Relaxed structures from a DFT study of Zn on In's site at the inversion domain boundary of the type IDB* on (10-10) in InN (P63mc)

They can include metastable forms and reference structures, such as a clean host or a free molecule. Learned potentials proposed many of the starting structures, and made any amorphous part.

A guest at one site (In143N144Zn, charge -1), relaxed in r2SCAN:
288
Lattice="10.6427 0 0 0 11.4441 0 0 0 36.9844" pbc="T T T"
In 0.03 0.024 1.018
In 3.519 0.024 1.018
In 7.096 0.015 0.983
N 0.01 3.569 0.977
N 3.539 3.569 0.977
N 7.096 3.57 0.969
In 0.011 5.74 0.983
In 3.538 5.74 0.983
In 7.096 5.739 0.979
N -0.001 9.294 0.969
N 3.55 9.294 0.969
N 7.096 9.287 0.967
N 5.324 0.71 1.988
N 8.867 0.71 1.988
In 1.774 2.832 2.022
In 5.319 2.878 1.996
In 8.873 2.878 1.996
N 5.321 6.43 1.991
N 8.871 6.43 1.991
N 1.774 6.458 1.992
In 1.774 8.642 2.029
In 5.319 8.603 1.997
In 8.873 8.603 1.997
N 1.774 0.681 2.072
Zn 1.775 0.009 4.04
In 5.283 0.026 4.046
In 8.908 0.026 4.046
N 1.774 3.6 4.039
N 5.313 3.569 4.044
N 8.878 3.569 4.044
In 5.313 5.741 4.047
In 8.879 5.741 4.047
In 1.774 5.756 4.041
N 5.324 9.294 4.039
N 8.867 9.294 4.039
N 1.774 9.377 4.04
N 0.069 0.675 5.014
N 3.48 0.675 5.013
N 7.096 0.699 5.045
In 0.024 2.825 5.034
In 3.525 2.825 5.034
In 7.096 2.865 5.042
In 0.03 8.638 5.033
In 3.519 8.638 5.033
In 7.096 8.599 5.047
N 7.096 6.428 5.059
N 0.001 6.455 5.059
N 3.547 6.455 5.058
In 0.02 0.022 7.059
In 3.529 0.022 7.059
In 7.096 0.017 7.097
N 0.003 3.572 7.089
N 3.545 3.572 7.089
N 7.095 3.57 7.1
In 0.002 5.737 7.096
In 3.546 5.737 7.096
In 7.096 5.735 7.108
N 0.002 9.297 7.106
N 3.547 9.298 7.106
N 7.095 9.294 7.105
N 1.774 0.689 8.104
N 5.311 0.681 8.09
N 8.88 0.681 8.09
In 1.774 2.893 8.088
In 5.315 2.887 8.081
In 8.876 2.887 8.081
N 1.774 6.409 8.104
N 5.32 6.409 8.103
N 8.871 6.41 8.103
In 1.774 8.619 8.092
In 5.317 8.619 8.089
In 8.874 8.619 8.089
In 1.774 0.662 10.249
In 5.318 0.659 10.243
In 8.872 0.659 10.243
N 1.774 2.872 10.261
N 5.32 2.868 10.255
N 8.87 2.868 10.255
In 1.774 6.384 10.255
In 5.321 6.386 10.255
In 8.869 6.386 10.255
N 1.774 8.591 10.264
N 5.321 8.593 10.262
N 8.869 8.593 10.262
In 3.549 3.545 11.241
In 7.095 3.543 11.236
In 10.642 3.545 11.241
In 0 9.269 11.244
In 3.547 9.269 11.244
In 7.095 9.27 11.242
N -0.001 5.712 11.267
N 3.548 5.711 11.267
N 7.095 5.71 11.265
N 0 11.435 11.266
N 3.548 11.435 11.266
N 7.095 11.436 11.259
In -0.001 0.696 13.306
In 3.548 0.696 13.306
In 7.095 0.696 13.302
N -0.001 2.864 13.309
N 3.548 2.864 13.309
N 7.095 2.864 13.306
In 0 6.417 13.309
In 3.548 6.417 13.309
In 7.095 6.417 13.307
N 0 8.585 13.311
N 3.548 8.585 13.311
N 7.095 8.585 13.309
N 1.774 0.003 14.334
N 5.322 0.003 14.333
N 8.868 0.003 14.333
In 1.774 3.552 14.324
In 5.322 3.552 14.323
In 8.868 3.552 14.323
N 1.774 5.724 14.335
N 5.322 5.724 14.334
N 8.868 5.724 14.334
In 1.774 9.275 14.325
In 5.322 9.275 14.325
In 8.868 9.275 14.325
In 1.774 0.695 16.377
In 5.322 0.695 16.377
In 8.868 0.695 16.377
N 1.774 2.866 16.382
N 5.321 2.866 16.381
N 8.868 2.866 16.381
In 1.774 6.417 16.378
In 5.321 6.417 16.378
In 8.868 6.417 16.378
N 1.774 8.588 16.383
N 5.321 8.588 16.383
N 8.868 8.588 16.383
N -0.001 0.005 17.407
N 3.548 0.005 17.407
N 7.095 0.005 17.408
In 0 3.556 17.401
In 3.548 3.556 17.401
In 7.095 3.556 17.402
N 0 5.727 17.408
N 3.548 5.727 17.408
N 7.095 5.727 17.408
In 0 9.278 17.402
In 3.547 9.278 17.402
In 7.095 9.278 17.403
In 0 0.695 19.453
In 3.547 0.695 19.453
In 7.095 0.695 19.454
N 0 2.866 19.455
N 3.547 2.866 19.455
N 7.095 2.866 19.455
In 0 6.417 19.454
In 3.547 6.417 19.454
In 7.095 6.417 19.454
N 0 8.588 19.456
N 3.547 8.588 19.456
N 7.095 8.588 19.456
N 1.774 0.006 20.481
N 5.321 0.006 20.481
N 8.869 0.006 20.481
In 1.774 3.556 20.477
In 5.321 3.556 20.478
In 8.869 3.556 20.478
N 1.774 5.727 20.481
N 5.321 5.727 20.481
N 8.869 5.727 20.481
In 1.774 9.279 20.478
In 5.321 9.279 20.478
In 8.869 9.279 20.478
In 1.774 0.692 22.532
In 5.321 0.692 22.532
In 8.869 0.692 22.532
N 1.774 2.864 22.528
N 5.321 2.864 22.528
N 8.869 2.864 22.528
In 1.774 6.414 22.532
In 5.321 6.414 22.532
In 8.869 6.414 22.532
N 1.774 8.587 22.528
N 5.321 8.586 22.528
N 8.869 8.586 22.528
In 0 3.558 23.548
In 3.547 3.558 23.548
In 7.095 3.558 23.548
In 0 9.28 23.548
In 3.547 9.28 23.548
In 7.095 9.28 23.548
N 0 0.004 23.555
N 3.547 0.004 23.555
N 7.095 0.004 23.555
N 0 5.726 23.555
N 3.547 5.726 23.555
N 7.095 5.726 23.555
In 0 0.687 25.615
In 3.548 0.687 25.615
In 7.095 0.687 25.616
N 0 2.853 25.596
N 3.548 2.853 25.596
N 7.095 2.853 25.596
In 0 6.409 25.615
In 3.548 6.409 25.615
In 7.095 6.409 25.615
N 0 8.575 25.596
N 3.548 8.575 25.596
N 7.095 8.575 25.596
N 1.774 0.012 26.605
N 5.321 0.012 26.606
N 8.869 0.012 26.606
In 1.774 3.526 26.602
In 5.321 3.526 26.602
In 8.869 3.526 26.602
N 1.774 5.733 26.605
N 5.321 5.733 26.605
N 8.869 5.733 26.605
In 1.774 9.248 26.602
In 5.321 9.248 26.602
In 8.869 9.248 26.602
In 1.774 0.027 28.772
In 5.322 0.027 28.773
In 8.869 0.027 28.773
N 1.774 3.542 28.759
N 5.322 3.541 28.76
N 8.869 3.541 28.76
In 1.774 5.749 28.771
In 5.322 5.749 28.771
In 8.869 5.749 28.771
N 1.774 9.264 28.759
N 5.322 9.264 28.759
N 8.869 9.264 28.759
N 0 0.702 29.769
N 3.548 0.702 29.769
N 7.095 0.702 29.771
In 0 2.868 29.759
In 3.548 2.868 29.759
In 7.095 2.868 29.761
N 0 6.425 29.767
N 3.548 6.425 29.767
N 7.095 6.425 29.768
In 0 8.59 29.758
In 3.548 8.59 29.758
In 7.095 8.59 29.759
In 0.001 0.002 31.829
In 3.548 0.002 31.829
In 7.096 0.002 31.831
N 0.001 3.556 31.809
N 3.548 3.556 31.809
N 7.096 3.555 31.811
In 0.001 5.724 31.825
In 3.548 5.724 31.825
In 7.096 5.723 31.826
N 0.001 9.278 31.808
N 3.548 9.278 31.808
N 7.096 9.278 31.809
N 1.774 0.697 32.839
N 5.321 0.697 32.84
N 8.871 0.697 32.84
In 1.774 2.869 32.843
In 5.321 2.868 32.844
In 8.871 2.868 32.844
N 1.774 6.42 32.834
N 5.321 6.42 32.834
N 8.87 6.42 32.834
In 1.774 8.593 32.841
In 5.321 8.592 32.841
In 8.87 8.592 32.841
In 1.774 0.013 34.904
In 5.316 0.011 34.904
In 8.876 0.011 34.904
N 1.774 3.562 34.883
N 5.319 3.561 34.885
N 8.872 3.561 34.885
In 1.774 5.732 34.894
In 5.32 5.732 34.895
In 8.872 5.732 34.895
N 1.774 9.285 34.881
N 5.32 9.283 34.881
N 8.871 9.283 34.881
N 0.003 0.701 35.922
N 3.546 0.701 35.922
N 7.096 0.702 35.906
In 0.004 2.87 35.925
In 3.545 2.87 35.925
In 7.096 2.872 35.915
N 0.001 6.426 35.907
N 3.547 6.426 35.907
N 7.096 6.425 35.904
In 0.003 8.599 35.921
In 3.546 8.599 35.921
In 7.096 8.597 35.913

A guest at one site (In143N144Zn, charge -1), relaxed in r2SCAN:
288
Lattice="10.6427 0 0 0 11.4441 0 0 0 36.9844" pbc="T T T"
In 7.095 0.025 0.975
In 0.029 0.063 0.988
In 3.518 0.063 0.988
N 0.068 3.542 1.013
N 3.479 3.542 1.012
N 7.095 3.565 0.982
In 0.022 5.694 0.986
In 3.524 5.694 0.986
In 7.095 5.735 0.977
N 0.001 9.321 0.969
N 3.547 9.321 0.969
N 7.095 9.294 0.969
N 5.323 0.713 1.989
N 8.866 0.713 1.989
N 1.773 0.795 1.988
Zn 1.774 2.871 1.987
In 5.282 2.888 1.982
In 8.908 2.888 1.982
N 5.312 6.432 1.984
N 8.877 6.432 1.984
N 1.773 6.462 1.988
In 1.774 8.617 1.987
In 5.312 8.602 1.981
In 8.878 8.603 1.981
In 5.318 0.021 4.031
In 8.872 0.021 4.031
In 1.774 0.06 3.998
N 1.774 3.542 3.954
N 5.323 3.572 4.04
N 8.866 3.572 4.04
In 1.773 5.694 4.006
In 5.318 5.74 4.032
In 8.872 5.74 4.032
N 1.774 9.318 4.035
N 5.32 9.291 4.036
N 8.87 9.291 4.037
In 0.029 2.879 5.001
In 3.518 2.878 5.002
In 7.095 2.87 5.037
N 0.009 6.427 5.05
N 3.538 6.427 5.05
In 0.01 8.594 5.037
In 3.537 8.594 5.037
In 7.095 8.594 5.042
N 3.548 0.708 5.058
N 7.095 0.701 5.06
N 10.641 0.708 5.058
N 7.095 6.428 5.059
In 0.002 0.014 7.097
In 3.545 0.014 7.097
In 7.095 0.012 7.106
N 0.002 3.565 7.085
N 3.545 3.565 7.085
N 7.095 3.566 7.101
In 0.003 5.729 7.095
In 3.544 5.729 7.095
In 7.095 5.73 7.105
N 0.001 9.291 7.099
N 3.547 9.291 7.099
N 7.095 9.29 7.102
N 1.773 0.683 8.105
N 5.319 0.681 8.105
N 8.87 0.681 8.105
In 1.774 2.891 8.081
In 5.315 2.889 8.081
In 8.875 2.889 8.081
N 1.773 6.406 8.103
N 5.318 6.404 8.102
N 8.872 6.404 8.102
In 1.774 8.612 8.09
In 5.319 8.611 8.089
In 8.871 8.611 8.089
In 1.774 0.665 10.256
In 5.321 0.665 10.257
In 8.869 0.665 10.257
N 1.774 2.872 10.256
N 5.32 2.872 10.256
N 8.87 2.872 10.255
In 1.774 6.384 10.256
In 5.32 6.384 10.255
In 8.87 6.384 10.255
N 1.774 8.592 10.261
N 5.321 8.592 10.26
N 8.869 8.592 10.26
In 0 3.546 11.242
In 3.547 3.546 11.242
In 7.095 3.546 11.24
In 0 9.269 11.245
In 3.547 9.269 11.245
In 7.095 9.268 11.243
N 0 5.712 11.268
N 3.547 5.712 11.268
N 7.095 5.712 11.266
N 0 11.435 11.268
N 3.547 11.435 11.268
N 7.095 11.435 11.267
In 0 0.695 13.311
In 3.547 0.695 13.311
In 7.095 0.695 13.31
N 0 2.863 13.309
N 3.547 2.863 13.309
N 7.095 2.863 13.307
In 0 6.417 13.31
In 3.547 6.417 13.311
In 7.095 6.417 13.309
N 0 8.585 13.31
N 3.547 8.585 13.31
N 7.095 8.585 13.309
N 1.774 0.001 14.336
N 5.321 0.001 14.335
N 8.869 0.001 14.335
In 1.774 3.551 14.326
In 5.322 3.551 14.325
In 8.869 3.551 14.325
N 1.774 5.723 14.335
N 5.322 5.723 14.335
N 8.869 5.723 14.335
In 1.774 9.274 14.327
In 5.321 9.273 14.327
In 8.869 9.273 14.327
In 1.774 0.693 16.381
In 5.321 0.693 16.381
In 8.869 0.693 16.38
N 1.774 2.864 16.382
N 5.321 2.864 16.382
N 8.869 2.865 16.382
In 1.774 6.415 16.381
In 5.321 6.415 16.38
In 8.869 6.415 16.38
N 1.774 8.586 16.383
N 5.321 8.586 16.383
N 8.869 8.586 16.383
N 0 0.003 17.408
N 3.548 0.003 17.408
N 7.095 0.003 17.408
In 0 3.554 17.404
In 3.548 3.554 17.404
In 7.095 3.554 17.404
N 0 5.725 17.408
N 3.548 5.725 17.408
N 7.095 5.725 17.408
In 0 9.276 17.405
In 3.548 9.276 17.405
In 7.095 9.276 17.405
In 0 0.693 19.456
In 3.548 0.693 19.456
In 7.095 0.693 19.456
N 0 2.864 19.456
N 3.547 2.864 19.456
N 7.095 2.864 19.456
In 0 6.415 19.456
In 3.548 6.415 19.456
In 7.095 6.415 19.456
N 0 8.586 19.456
N 3.547 8.586 19.456
N 7.095 8.586 19.456
N 1.774 0.003 20.482
N 5.321 0.003 20.482
N 8.869 0.003 20.482
In 1.774 3.554 20.48
In 5.321 3.554 20.48
In 8.869 3.554 20.48
N 1.774 5.725 20.482
N 5.321 5.725 20.482
N 8.869 5.725 20.482
In 1.774 9.276 20.48
In 5.321 9.276 20.48
In 8.869 9.276 20.48
In 1.774 0.69 22.534
In 5.321 0.69 22.534
In 8.869 0.69 22.534
N 1.774 2.862 22.529
N 5.321 2.862 22.529
N 8.869 2.862 22.529
In 1.774 6.412 22.535
In 5.321 6.412 22.534
In 8.869 6.412 22.534
N 1.774 8.584 22.529
N 5.321 8.584 22.529
N 8.869 8.584 22.529
In 7.095 9.278 23.55
N 0 0.002 23.555
N 3.548 0.002 23.555
N 7.095 0.002 23.554
In 0 3.556 23.551
In 3.548 3.556 23.551
In 7.095 3.556 23.55
N 0 5.724 23.555
N 3.548 5.724 23.555
N 7.095 5.724 23.555
In 0 9.278 23.55
In 3.548 9.278 23.55
In 0 0.685 25.617
In 3.548 0.685 25.617
In 7.095 0.685 25.616
N -0.001 2.851 25.597
N 3.548 2.851 25.597
N 7.095 2.851 25.597
In 0 6.407 25.618
In 3.548 6.407 25.618
In 7.095 6.407 25.617
N 0 8.573 25.596
N 3.548 8.573 25.596
N 7.095 8.573 25.596
N 1.774 0.01 26.604
N 5.321 0.009 26.605
N 8.869 0.009 26.604
In 1.774 3.524 26.605
In 5.322 3.524 26.606
In 8.868 3.524 26.606
N 1.774 5.732 26.606
N 5.321 5.731 26.606
N 8.869 5.731 26.606
In 1.774 9.246 26.604
In 5.321 9.246 26.604
In 8.869 9.246 26.604
In 1.774 0.028 28.772
In 5.322 0.028 28.773
In 8.868 0.028 28.773
N 1.774 3.542 28.761
N 5.322 3.542 28.762
N 8.867 3.542 28.762
In 1.774 5.749 28.774
In 5.322 5.749 28.775
In 8.868 5.749 28.775
N 1.774 9.264 28.76
N 5.322 9.264 28.76
N 8.868 9.264 28.76
N -0.001 0.704 29.765
N 3.548 0.704 29.766
N 7.095 0.704 29.768
In -0.001 2.869 29.763
In 3.548 2.869 29.764
In 7.095 2.87 29.768
N -0.001 6.426 29.768
N 3.548 6.426 29.768
N 7.095 6.425 29.771
In 0 8.591 29.761
In 3.547 8.591 29.761
In 7.095 8.591 29.763
In -0.001 0.006 31.826
In 3.548 0.006 31.827
In 7.095 0.006 31.829
N -0.001 3.558 31.811
N 3.547 3.558 31.811
N 7.095 3.557 31.818
In 0 5.726 31.829
In 3.547 5.726 31.829
In 7.095 5.725 31.833
N -0.001 9.281 31.808
N 3.548 9.282 31.809
N 7.095 9.281 31.811
N 1.773 0.702 32.831
N 5.321 0.702 32.834
N 8.869 0.702 32.834
In 1.773 2.874 32.849
N 1.773 6.426 32.834
N 5.32 6.423 32.839
N 8.87 6.423 32.839
In 1.773 8.597 32.843
In 5.32 8.595 32.844
In 8.869 8.595 32.844
In 5.317 2.874 32.855
In 8.872 2.874 32.855
In 1.773 0.019 34.894
In 5.316 0.019 34.897
In 8.873 0.019 34.897
N 1.773 3.571 34.881
N 5.311 3.563 34.896
N 8.878 3.563 34.896
In 1.773 5.739 34.897
In 5.315 5.733 34.901
In 8.875 5.733 34.901
N 1.774 9.29 34.882
N 5.319 9.29 34.883
N 8.87 9.29 34.883
N 0.001 0.713 35.901
N 3.546 0.712 35.901
N 7.095 0.709 35.903
In 7.095 2.883 35.921
N 0.002 6.431 35.916
N 3.545 6.431 35.917
N 7.095 6.429 35.906
In 0.001 8.602 35.922
In 3.546 8.602 35.922
In 7.095 8.6 35.911
In 0.02 2.887 35.958
In 3.527 2.887 35.958

A guest at one site (In143N144Zn, charge -1), relaxed in r2SCAN:
288
Lattice="10.6427 0 0 0 11.4441 0 0 0 36.9844" pbc="T T T"
Zn 0 0.011 0.966
In 3.509 0.028 0.972
In 7.135 0.028 0.972
N 0 3.602 0.967
N 3.539 3.572 0.971
N 7.104 3.572 0.971
In 3.539 5.743 0.972
In 7.105 5.743 0.972
In 0 5.758 0.967
N 3.55 9.297 0.966
N 7.094 9.297 0.966
N 0 9.379 0.967
N 1.706 0.68 1.942
N 8.938 0.68 1.942
N 5.322 0.704 1.973
In 1.751 2.832 1.968
In 8.892 2.832 1.968
In 5.322 2.873 1.976
N 5.322 6.433 1.985
N 1.773 6.46 1.986
N 8.87 6.46 1.986
In 1.745 8.645 1.966
In 5.322 8.607 1.979
In 8.899 8.645 1.966
In 1.754 0.025 3.982
In 5.322 0.021 4.019
In 8.889 0.025 3.982
N 1.772 3.569 4.022
N 5.321 3.567 4.033
N 8.871 3.569 4.022
In 1.772 5.74 4.018
In 5.322 5.738 4.029
In 8.871 5.74 4.018
N 1.773 9.294 4.038
N 5.322 9.291 4.036
N 8.87 9.294 4.038
N 3.538 0.699 5.042
N 7.105 0.699 5.043
In 0 2.871 5.036
In 3.541 2.865 5.031
In 7.101 2.866 5.031
In 0 8.595 5.039
In 3.543 8.596 5.036
In 7.1 8.596 5.036
N 0 0.707 5.057
N 0 6.425 5.056
N 3.546 6.426 5.056
N 7.097 6.425 5.056
In 0 0.011 7.095
In 3.544 0.011 7.089
In 7.099 0.011 7.09
N 0 3.569 7.1
N 3.547 3.566 7.095
N 7.096 3.566 7.095
In 0 5.733 7.102
In 3.547 5.732 7.101
In 7.096 5.732 7.101
N 0 9.289 7.103
N 3.548 9.289 7.1
N 7.095 9.289 7.1
N 1.774 0.681 8.103
N 5.321 0.68 8.096
N 8.869 0.681 8.103
In 1.774 2.888 8.089
In 5.321 2.887 8.084
In 8.869 2.888 8.089
N 1.774 6.405 8.105
N 5.322 6.404 8.103
N 8.869 6.405 8.105
In 1.775 8.613 8.092
In 5.322 8.613 8.089
In 8.869 8.613 8.092
In 1.774 0.661 10.256
In 5.321 0.66 10.25
In 8.869 0.661 10.256
N 1.774 2.869 10.26
N 5.321 2.868 10.256
N 8.869 2.869 10.26
In 1.774 6.384 10.259
In 5.322 6.384 10.257
In 8.869 6.384 10.259
N 1.774 8.591 10.262
N 5.321 8.591 10.26
N 8.869 8.591 10.262
In 0 3.544 11.245
In 3.549 3.544 11.244
In 7.094 3.544 11.244
In 0 9.267 11.247
In 3.548 9.267 11.246
In 7.095 9.267 11.246
N 0 5.71 11.268
N 3.548 5.71 11.268
N 7.095 5.71 11.268
N 0 11.433 11.267
N 3.549 11.433 11.266
N 7.094 11.433 11.266
In 0 0.694 13.311
In 3.548 0.694 13.31
In 7.095 0.694 13.31
N 0 2.862 13.31
N 3.548 2.862 13.309
N 7.095 2.862 13.309
In 0 6.416 13.312
In 3.548 6.415 13.312
In 7.095 6.415 13.312
N 0 8.584 13.311
N 3.548 8.584 13.311
N 7.095 8.584 13.311
N 1.774 0.001 14.335
N 5.322 0 14.336
N 8.869 0 14.335
In 1.774 3.55 14.328
In 5.322 3.55 14.328
In 8.869 3.55 14.328
N 1.774 5.722 14.336
N 5.322 5.722 14.336
N 8.869 5.722 14.336
In 1.774 9.273 14.328
In 5.322 9.272 14.329
In 8.869 9.272 14.328
In 1.774 0.692 16.382
In 5.322 0.692 16.382
In 8.869 0.693 16.382
N 1.774 2.864 16.383
N 5.322 2.863 16.383
N 8.869 2.864 16.383
In 1.774 6.414 16.382
In 5.322 6.414 16.382
In 8.869 6.415 16.382
N 1.774 8.586 16.383
N 5.322 8.586 16.384
N 8.869 8.586 16.383
N 0 0.003 17.409
N 3.548 0.003 17.409
N 7.095 0.003 17.409
In 0 3.553 17.406
In 3.548 3.553 17.406
In 7.095 3.553 17.406
N 0 5.725 17.409
N 3.548 5.725 17.409
N 7.095 5.725 17.409
In 0 9.275 17.406
In 3.548 9.275 17.406
In 7.095 9.275 17.406
In 0 0.692 19.458
In 3.548 0.692 19.458
In 7.095 0.692 19.458
N 0 2.864 19.456
N 3.548 2.864 19.456
N 7.095 2.864 19.456
In 0 6.414 19.458
In 3.548 6.414 19.458
In 7.095 6.414 19.458
N 0 8.586 19.457
N 3.548 8.586 19.457
N 7.095 8.586 19.457
N 1.774 0.003 20.483
N 5.322 0.003 20.483
N 8.869 0.003 20.483
In 1.774 3.554 20.482
In 5.322 3.554 20.482
In 8.869 3.554 20.482
N 1.774 5.725 20.482
N 5.322 5.725 20.482
N 8.869 5.725 20.482
In 1.774 9.276 20.482
In 5.322 9.276 20.482
In 8.869 9.276 20.482
In 1.774 0.69 22.536
In 5.322 0.69 22.536
In 8.869 0.69 22.536
N 1.774 2.862 22.53
N 5.322 2.862 22.53
N 8.869 2.862 22.53
In 1.774 6.412 22.536
In 5.322 6.412 22.536
In 8.869 6.412 22.536
N 1.774 8.584 22.53
N 5.322 8.584 22.53
N 8.869 8.584 22.53
N 0 0.002 23.556
N 3.548 0.002 23.556
N 7.095 0.002 23.556
In 0 3.556 23.552
In 3.548 3.556 23.552
In 7.095 3.556 23.552
N 0 5.724 23.555
N 3.548 5.724 23.556
N 7.095 5.724 23.555
In 0 9.278 23.551
In 3.548 9.278 23.552
In 7.095 9.278 23.552
In 0 0.685 25.619
In 3.548 0.685 25.62
In 7.095 0.685 25.62
N 0 2.851 25.597
N 3.548 2.851 25.597
N 7.095 2.851 25.597
In 0 6.407 25.618
In 3.548 6.407 25.619
In 7.095 6.407 25.618
N 0 8.573 25.597
N 3.548 8.573 25.597
N 7.095 8.573 25.597
N 1.774 0.01 26.607
N 5.322 0.011 26.609
N 8.869 0.01 26.607
In 1.774 3.523 26.606
In 5.322 3.523 26.607
In 8.869 3.523 26.606
N 1.774 5.731 26.605
N 5.322 5.731 26.606
N 8.869 5.731 26.605
In 1.774 9.247 26.606
In 5.322 9.247 26.607
In 8.869 9.247 26.605
In 1.774 0.027 28.777
In 5.322 0.027 28.78
In 8.87 0.027 28.777
N 1.774 3.542 28.761
N 5.322 3.541 28.763
N 8.869 3.542 28.761
In 1.774 5.749 28.774
In 5.322 5.749 28.775
In 8.869 5.749 28.774
N 1.774 9.264 28.76
N 5.322 9.263 28.761
N 8.869 9.264 28.76
N 0 0.703 29.771
N 3.547 0.703 29.772
N 7.097 0.703 29.772
In 0 2.868 29.764
In 3.547 2.868 29.765
In 7.097 2.868 29.765
N 0 6.427 29.766
N 3.548 6.426 29.767
N 7.096 6.426 29.767
In 0 8.592 29.763
In 3.547 8.592 29.763
In 7.096 8.592 29.763
In 0 0.008 31.837
In 3.542 0.006 31.838
In 7.102 0.006 31.838
N 0 3.56 31.811
N 3.545 3.559 31.812
N 7.098 3.559 31.812
In 0 5.728 31.827
In 3.546 5.727 31.828
In 7.098 5.727 31.828
N 0 9.283 31.808
N 3.546 9.282 31.809
N 7.097 9.282 31.809
N 1.772 0.701 32.849
N 5.322 0.702 32.834
N 8.872 0.701 32.85
In 5.322 2.873 32.841
N 1.773 6.427 32.834
N 5.322 6.426 32.831
N 8.87 6.427 32.834
In 1.772 8.6 32.847
In 5.322 8.598 32.839
In 8.872 8.6 32.847
In 1.771 2.871 32.851
In 8.872 2.871 32.85
In 1.745 0.024 34.931
In 5.322 0.016 34.896
In 8.898 0.024 34.931
N 1.765 3.57 34.889
N 5.322 3.571 34.881
N 8.879 3.57 34.889
In 1.764 5.74 34.896
In 5.322 5.74 34.891
In 8.88 5.74 34.896
N 1.775 9.294 34.88
N 5.322 9.288 34.879
N 8.868 9.294 34.88
N 3.55 0.713 35.9
N 7.093 0.713 35.9
In 0 2.834 35.935
In 3.545 2.88 35.909
In 7.099 2.88 35.909
N 3.546 6.432 35.903
N 7.097 6.432 35.903
N 0 6.46 35.904
In 0 8.645 35.942
In 3.544 8.605 35.909
In 7.099 8.605 35.909
N 0 0.682 35.985
